Relaxed structures from a DFT study of the reaction Zn (adatom) + Ga (top layer) → Zn (top layer) + Ga (adatom) (an adatom's exchange into the top layer) on clean GaAs(110)

They can include metastable forms and reference structures, such as a clean host or a free molecule. Learned potentials proposed many of the starting structures, and made any amorphous part.

A slab (As30Ga30H12Zn), relaxed in r2SCAN+rVV10 with the first 24 atoms held:
73
Lattice="11.9806 0 0 0 11.2954 0 0 0 22.5" pbc="T T F"
H 0 0.529 6.033
H 3.994 0.529 6.033
H 7.987 0.529 6.033
H 1.997 3.73 6
H 5.99 3.73 6
H 9.984 3.73 6
H 0 6.176 6.033
H 3.994 6.176 6.033
H 7.987 6.176 6.033
H 1.997 9.378 6
H 5.99 9.378 6
H 9.984 9.378 6
As 0 1.412 7.282
As 3.994 1.412 7.282
As 7.987 1.412 7.282
Ga 1.997 2.824 7.282
Ga 5.99 2.824 7.282
Ga 9.984 2.824 7.282
As 0 7.06 7.282
As 3.994 7.06 7.282
As 7.987 7.06 7.282
Ga 1.997 8.472 7.282
Ga 5.99 8.472 7.282
Ga 9.984 8.472 7.282
Ga 0 5.57 9.239
Ga 3.991 5.574 9.244
Ga 7.989 5.567 9.233
Ga 0.01 11.222 9.246
Ga 3.993 11.227 9.247
Ga 7.979 11.221 9.244
As 1.999 4.157 9.298
As 5.987 4.159 9.3
As 9.984 4.157 9.283
As 2.002 9.807 9.295
As 5.984 9.809 9.293
As 9.986 9.82 9.284
Ga 9.987 2.707 11.227
As 7.989 6.988 11.239
As 0.012 1.309 11.274
As 3.997 1.3 11.288
As 7.98 1.304 11.27
Ga 2.002 2.734 11.271
Ga 5.99 2.733 11.271
As -0.001 6.971 11.26
As 3.985 6.967 11.275
Ga 1.989 8.398 11.275
Ga 5.98 8.387 11.263
Ga 9.993 8.406 11.252
As 9.993 4.093 13.203
Ga 8.036 5.548 13.226
As 9.992 9.88 13.233
As 1.988 4.165 13.269
As 6.003 4.164 13.275
Ga 3.995 5.565 13.315
Ga 11.944 5.557 13.286
As 1.967 9.826 13.285
As 6.014 9.803 13.274
Ga 11.972 0.032 13.404
Ga 3.991 11.215 13.36
Ga 7.988 11.294 13.382
Ga 2.008 7.969 14.824
Ga 5.924 7.966 14.835
Ga 10.069 8.06 14.771
Ga 1.967 2.342 14.865
Ga 5.992 2.318 14.851
Ga 9.947 2.661 15.231
As 8.063 6.851 15.383
As 3.977 1.151 15.494
As 7.99 1.172 15.517
As 3.978 6.737 15.512
As 11.966 6.771 15.468
As 11.934 1.229 15.553
Zn 9.375 4.804 16.265

A slab (As30Ga30H12Zn), relaxed in r2SCAN+rVV10 with the first 24 atoms held:
73
Lattice="11.9806 0 0 0 11.2954 0 0 0 22.5" pbc="T T F"
H 0 0.529 6.033
H 3.994 0.529 6.033
H 7.987 0.529 6.033
H 1.997 3.73 6
H 5.99 3.73 6
H 9.984 3.73 6
H 0 6.176 6.033
H 3.994 6.176 6.033
H 7.987 6.176 6.033
H 1.997 9.378 6
H 5.99 9.378 6
H 9.984 9.378 6
As 0 1.412 7.282
As 3.994 1.412 7.282
As 7.987 1.412 7.282
Ga 1.997 2.824 7.282
Ga 5.99 2.824 7.282
Ga 9.984 2.824 7.282
As 0 7.06 7.282
As 3.994 7.06 7.282
As 7.987 7.06 7.282
Ga 1.997 8.472 7.282
Ga 5.99 8.472 7.282
Ga 9.984 8.472 7.282
Ga 0.002 5.574 9.244
Ga 3.994 5.569 9.239
Ga 7.986 5.567 9.233
Ga 0 11.226 9.247
Ga 3.984 11.222 9.246
Ga 7.995 11.221 9.244
As 1.994 4.157 9.298
As 5.99 4.157 9.283
As 9.987 4.159 9.3
As 1.992 9.807 9.295
As 5.989 9.82 9.284
As 9.99 9.808 9.293
Ga 5.987 2.707 11.228
As 7.985 6.988 11.239
As 3.981 1.309 11.274
As 7.995 1.305 11.271
As 11.977 1.3 11.288
Ga 1.991 2.734 11.271
Ga 9.985 2.732 11.272
As 0.008 6.967 11.275
As 3.994 6.972 11.26
Ga 2.004 8.399 11.276
Ga 5.981 8.406 11.253
Ga 9.993 8.387 11.264
As 5.982 4.092 13.202
Ga 7.938 5.547 13.227
As 5.982 9.881 13.233
As 2.006 4.165 13.27
As 9.971 4.164 13.275
Ga -0.001 5.565 13.316
Ga 4.031 5.557 13.286
As 2.026 9.826 13.286
As 9.959 9.803 13.276
Ga 4.002 0.032 13.404
Ga 7.986 0 13.383
Ga 0.002 11.216 13.361
Ga 1.987 7.968 14.826
Ga 10.05 7.966 14.836
Ga 5.908 8.061 14.77
Ga 2.026 2.342 14.865
Ga 9.981 2.319 14.853
Ga 6.026 2.662 15.232
As 7.912 6.849 15.384
As 0.015 1.152 15.495
As 7.983 1.174 15.52
As 0.016 6.737 15.513
As 4.012 6.771 15.469
As 4.039 1.229 15.553
Zn 6.585 4.812 16.26

A slab (As30Ga30H12Zn), relaxed in r2SCAN+rVV10 with the first 24 atoms held:
73
Lattice="11.9806 0 0 0 11.2954 0 0 0 25" pbc="T T F"
H 0 0.529 6.033
H 3.994 0.529 6.033
H 7.987 0.529 6.033
H 1.997 3.73 6
H 5.99 3.73 6
H 9.984 3.73 6
H 0 6.176 6.033
H 3.994 6.176 6.033
H 7.987 6.176 6.033
H 1.997 9.378 6
H 5.99 9.378 6
H 9.984 9.378 6
As 0 1.412 7.282
As 3.994 1.412 7.282
As 7.987 1.412 7.282
Ga 1.997 2.824 7.282
Ga 5.99 2.824 7.282
Ga 9.984 2.824 7.282
As 0 7.06 7.282
As 3.994 7.06 7.282
As 7.987 7.06 7.282
Ga 1.997 8.472 7.282
Ga 5.99 8.472 7.282
Ga 9.984 8.472 7.282
Ga 3.991 5.573 9.245
Ga 7.99 5.568 9.233
Ga 11.978 5.57 9.239
Ga 0.009 11.221 9.245
Ga 3.994 11.224 9.246
Ga 7.98 11.222 9.244
As 1.998 4.156 9.297
As 5.988 4.159 9.3
As 9.985 4.156 9.285
As 2.001 9.805 9.295
As 5.986 9.808 9.294
As 9.985 9.818 9.285
Ga 9.987 2.707 11.231
As 7.988 6.986 11.242
As 0.011 1.309 11.272
As 3.999 1.299 11.287
As 7.981 1.302 11.273
Ga 2.004 2.731 11.27
Ga 5.991 2.731 11.269
As 3.983 6.966 11.276
As 11.978 6.97 11.262
Ga 1.987 8.4 11.278
Ga 5.979 8.385 11.262
Ga 9.992 8.404 11.254
As 9.994 4.092 13.207
Ga 8.036 5.543 13.229
As 9.994 9.88 13.233
As 1.989 4.161 13.269
As 6.002 4.162 13.274
Ga 3.995 5.565 13.316
Ga 11.945 5.556 13.29
As 1.966 9.826 13.288
As 6.015 9.801 13.275
Ga 11.973 0.034 13.404
Ga 3.994 11.213 13.361
Ga 7.991 11.292 13.385
Ga 5.985 2.312 14.846
Ga 2.003 7.968 14.827
Ga 5.918 7.964 14.833
Ga 10.068 8.059 14.772
Ga 1.963 2.34 14.863
Ga 9.944 2.662 15.236
As 8.06 6.849 15.381
As 3.973 1.147 15.497
As 7.988 1.175 15.516
As 3.975 6.737 15.515
As 11.963 6.771 15.473
As 11.931 1.227 15.554
Zn 9.366 4.803 16.266

A slab (As30Ga30H12Zn), relaxed in r2SCAN+rVV10 with the first 24 atoms held:
73
Lattice="11.9806 0 0 0 11.2954 0 0 0 25" pbc="T T F"
H 0 0.529 6.033
H 3.994 0.529 6.033
H 7.987 0.529 6.033
H 1.997 3.73 6
H 5.99 3.73 6
H 9.984 3.73 6
H 0 6.176 6.033
H 3.994 6.176 6.033
H 7.987 6.176 6.033
H 1.997 9.378 6
H 5.99 9.378 6
H 9.984 9.378 6
As 0 1.412 7.282
As 3.994 1.412 7.282
As 7.987 1.412 7.282
Ga 1.997 2.824 7.282
Ga 5.99 2.824 7.282
Ga 9.984 2.824 7.282
As 0 7.06 7.282
As 3.994 7.06 7.282
As 7.987 7.06 7.282
Ga 1.997 8.472 7.282
Ga 5.99 8.472 7.282
Ga 9.984 8.472 7.282
Ga 3.994 5.567 9.237
Ga 7.989 5.564 9.232
Ga 11.978 5.564 9.232
Ga 0.005 11.228 9.249
Ga 3.993 11.229 9.246
Ga 7.982 11.228 9.249
As 9.984 4.148 9.304
As 1.999 4.155 9.297
As 5.988 4.155 9.297
As 2.001 9.813 9.29
As 5.985 9.814 9.29
As 9.984 9.824 9.28
As 0.001 6.986 11.233
As 7.986 6.987 11.232
Ga 9.984 8.409 11.244
As 0.014 1.306 11.285
As 3.993 1.296 11.29
As 7.974 1.307 11.285
Ga 2.002 2.733 11.271
Ga 5.985 2.733 11.271
Ga 9.984 2.707 11.273
As 3.994 6.954 11.266
Ga 2.007 8.386 11.252
Ga 5.98 8.386 11.253
Ga 8.013 5.565 13.233
Ga 11.955 5.566 13.235
As 9.984 9.898 13.209
As 9.984 4.133 13.268
As 1.985 4.156 13.274
As 6.003 4.156 13.274
Ga 3.993 5.552 13.308
As 1.98 9.793 13.264
As 6.007 9.793 13.264
Ga 7.968 -0.001 13.402
Ga 3.994 11.209 13.368
Ga 0.02 11.294 13.402
Ga 9.985 8.085 14.74
Ga 1.978 2.304 14.849
Ga 6.009 2.305 14.849
Ga 2.046 7.958 14.825
Ga 5.939 7.959 14.825
Zn 9.985 2.318 14.937
As 8.044 6.821 15.402
As 11.924 6.82 15.405
As 0.02 1.144 15.549
As 7.967 1.145 15.55
As 3.994 1.151 15.492
As 3.993 6.715 15.515
Ga 9.972 4.806 16.157
